Relaxed structures: Fm-3m Pb(111) on Fddd Ag2SO4(001)

3 cells of Pb(111) on 1 of Ag2SO4(001), with [11-2] along [100]; the film is strained by −3.5% and −5.0% in the plane and +4.8% along its normal. The learned potential PET-MAD placed the film on the substrate, for up to three pairs of terminations. DFT then relaxed up to 6 Å on each side of the interface, with the rest of the substrate held and the rest of the film rigid, and the same atoms of each slab alone.

The interface (Ag12O24Pb15S6), relaxed in r2SCAN+rVV10:
57
Lattice="5.7743 0 0 -2.8872 5.0776 0 0 0 46.08" pbc="T T F"
O 2.289 1.649 7.053
O 0.593 3.422 7.054
S 1.444 2.54 7.883
Ag 4.267 0.809 7.982
Ag -1.372 4.308 7.976
O 2.321 3.407 8.745
O 0.576 1.674 8.757
O 3.74 0.867 10.345
O -0.854 4.212 10.344
Ag 0.043 1.814 11.128
Ag 2.838 3.274 11.121
S 2.887 0 11.197
O 2.043 0.868 12.058
O 0.844 4.21 12.058
O -0.6 1.671 13.495
O 3.487 3.407 13.495
Ag 1.444 0.698 14.353
S -1.444 2.539 14.353
Ag 1.444 4.38 14.353
O 3.487 1.671 15.212
O -0.6 3.407 15.212
O 0.844 0.868 16.649
O 2.043 4.21 16.649
S 0 0 17.508
Ag 2.887 1.841 17.508
Ag 0 3.237 17.508
O 4.93 0.868 18.366
O -2.043 4.21 18.366
O 2.224 1.692 19.87
O 0.489 3.373 19.905
Ag 4.27 0.617 20.599
Ag -1.669 4.315 20.643
S 1.349 2.503 20.762
O 0.503 1.575 21.574
O 2.142 3.349 21.686
O 3.492 0.923 22.809
O -0.909 4.073 22.844
S -0.098 5.014 23.651
Ag -0.176 1.749 23.862
Ag 3.071 3.142 24.308
O 0.871 4.244 24.471
O 1.866 0.687 24.577
Pb -1.042 2.136 26.614
Pb 1.878 3.808 27.012
Pb 1.874 0.405 27.141
Pb 3.836 2.986 29.661
Pb 0.939 4.735 30.144
Pb 0.893 1.385 30.182
Pb 2.737 1.56 32.996
Pb -0.15 3.252 32.996
Pb 2.737 4.945 32.996
Pb 4.671 1.556 36.036
Pb 1.784 3.249 36.036
Pb -1.103 4.941 36.036
Pb 0.844 1.568 38.959
Pb 3.731 3.261 38.959
Pb 0.844 4.953 38.959

The strained slab of Fm-3m Pb(111) alone (Pb15), relaxed in r2SCAN+rVV10:
15
Lattice="5.7743 0 0 -2.8872 5.0776 0 0 0 25.6" pbc="T T F"
Pb 4.688 1.476 6.94
Pb 1.8 3.168 6.939
Pb -1.087 4.861 6.939
Pb 0.848 1.486 9.769
Pb 3.735 3.179 9.771
Pb 0.848 4.871 9.769
Pb 2.847 1.549 12.795
Pb -0.041 3.241 12.795
Pb 2.847 4.934 12.795
Pb 4.781 1.545 15.835
Pb 1.894 3.238 15.835
Pb -0.993 4.93 15.835
Pb 0.954 1.557 18.758
Pb 3.841 3.25 18.758
Pb 0.953 4.942 18.758
